Relaxed structures: PtSeS on WSeTe

In the stack, the two sheets are strained by up to about 3% to share a cell.

The stack (Pt12S12Se25Te13W13), relaxed in r2SCAN+rVV10:
75
Lattice="12.4123 0 0 -6.2061 10.7493 0 0 0 23.6374" pbc="T T F"
Se 5.251 0.276 7.009
Se 8.593 1.104 7.008
Se -0.477 1.929 7.006
Se 2.866 2.756 7.008
Se 6.206 3.584 7.009
Se 9.547 4.41 7.008
Se 0.478 5.237 7.009
Se 3.82 6.063 7.009
Se 7.16 6.89 7.009
Se -1.909 7.717 7.01
Se 1.432 8.544 7.01
Se 4.774 9.371 7.007
Se -4.297 10.198 7.007
W 3.342 0.824 8.614
W 6.682 1.654 8.616
W 10.026 2.483 8.611
W 0.958 3.308 8.612
W 4.297 4.134 8.617
W 7.639 4.962 8.616
W -1.43 5.789 8.615
W 1.911 6.616 8.616
W 5.25 7.441 8.615
W -3.82 8.266 8.614
W -0.478 9.096 8.616
W 2.862 9.924 8.612
W 6.205 10.748 8.61
Te 5.25 0.274 10.468
Te 8.594 1.109 10.46
Te -0.474 1.929 10.452
Te 2.866 2.75 10.463
Te 6.207 3.584 10.468
Te 9.554 4.413 10.463
Te 0.483 5.236 10.464
Te 3.817 6.064 10.468
Te 7.158 6.891 10.467
Te -1.909 7.716 10.468
Te 1.43 8.548 10.467
Te 4.767 9.374 10.458
Te -4.3 10.192 10.459
S 5.483 1.963 14.045
S 2.378 3.758 14.049
S 8.579 3.751 14.048
S -0.731 5.546 14.046
S 5.483 5.544 14.044
S -3.825 7.337 14.045
S 2.381 7.333 14.045
S -0.722 9.128 14.043
S 2.383 0.176 14.051
S 8.584 0.163 14.05
S -0.727 1.962 14.059
S 5.488 9.124 14.054
Pt 0.311 0.17 15.285
Pt 6.515 0.169 15.282
Pt 3.413 1.962 15.283
Pt 9.617 1.96 15.284
Pt 0.309 3.755 15.283
Pt 6.515 3.753 15.283
Pt -2.794 5.545 15.283
Pt 3.413 5.546 15.283
Pt 0.309 7.336 15.279
Pt 6.517 7.335 15.283
Pt -2.792 9.128 15.28
Pt 3.413 9.127 15.282
Se -1.759 7.337 16.65
Se 4.447 0.171 16.651
Se 10.653 0.169 16.651
Se 1.345 1.964 16.651
Se 7.549 1.962 16.652
Se -1.76 3.753 16.651
Se 4.448 3.754 16.653
Se 1.345 5.546 16.652
Se 7.55 5.543 16.653
Se 4.449 7.336 16.652
Se -4.86 9.126 16.651
Se 1.344 9.127 16.65
